Relaxed crystal structures

Mg3Ag4In (R-3m), relaxed in r2SCAN:
{"group": "R-3m", "cell": {"a": 4.697, "c": 23.087}, "sites": [["Mg", "3a", 0, 0, 0], ["Mg", "6c", 0, 0, 0.2506], ["Ag", "6c", 0, 0, 0.123], ["Ag", "6c", 0, 0, 0.3735], ["In", "3b", 0, 0, 0.5]]}

TmMgIn (P-62m), relaxed in r2SCAN:
{"group": "P-62m", "cell": {"a": 7.422, "c": 4.621}, "sites": [["Tm", "3f", 0.4362, 0, 0], ["Mg", "3g", 0.7585, 0, 0.5], ["In", "1a", 0, 0, 0], ["In", "2d", "1/3", "2/3", 0.5]]}

SmMgIn (P-62m), relaxed in r2SCAN:
{"group": "P-62m", "cell": {"a": 7.62, "c": 4.721}, "sites": [["Sm", "3f", 0.4319, 0, 0], ["Mg", "3g", 0.7588, 0, 0.5], ["In", "1a", 0, 0, 0], ["In", "2d", "1/3", "2/3", 0.5]]}

BaMg2In2 (I4/mmm), relaxed in r2SCAN:
{"group": "I4/mmm", "cell": {"a": 4.907, "c": 12.418}, "sites": [["Ba", "2a", 0, 0, 0], ["Mg", "4d", 0, 0.5, 0.25], ["In", "4e", 0, 0, 0.384]]}

Mg5In2 (Ibam), relaxed in r2SCAN:
{"group": "Ibam", "cell": {"a": 7.311, "b": 14.091, "c": 6.216}, "sites": [["Mg", "4a", 0, 0, 0.25], ["Mg", "8g", 0, 0.2327, 0.25], ["Mg", "8j", 0.1642, 0.4115, 0], ["In", "8j", 0.2326, 0.622, 0]]}

Mg5In (R32), relaxed in r2SCAN:
{"group": "R32", "cell": {"a": 5.459, "c": 15.683}, "sites": [["Mg", "6c", 0, 0, 0.1673], ["Mg", "9d", 0.6661, 0, 0], ["In", "3b", 0, 0, 0.5]]}

Mg3In (R-3m), relaxed in r2SCAN:
{"group": "R-3m", "cell": {"a": 6.329, "c": 30.712}, "sites": [["Mg", "18h", 0.1667, 0.8333, 0.2083], ["Mg", "18h", 0.1665, 0.8335, 0.625], ["In", "6c", 0, 0, 0.1255], ["In", "6c", 0, 0, 0.2908]]}

KMgIn3 (I-4m2), relaxed in r2SCAN:
{"group": "I-4m2", "cell": {"a": 4.75, "c": 12.936}, "sites": [["K", "2a", 0, 0, 0], ["Mg", "2c", 0, 0.5, 0.25], ["In", "2d", 0, 0.5, 0.75], ["In", "4e", 0, 0, 0.3886]]}
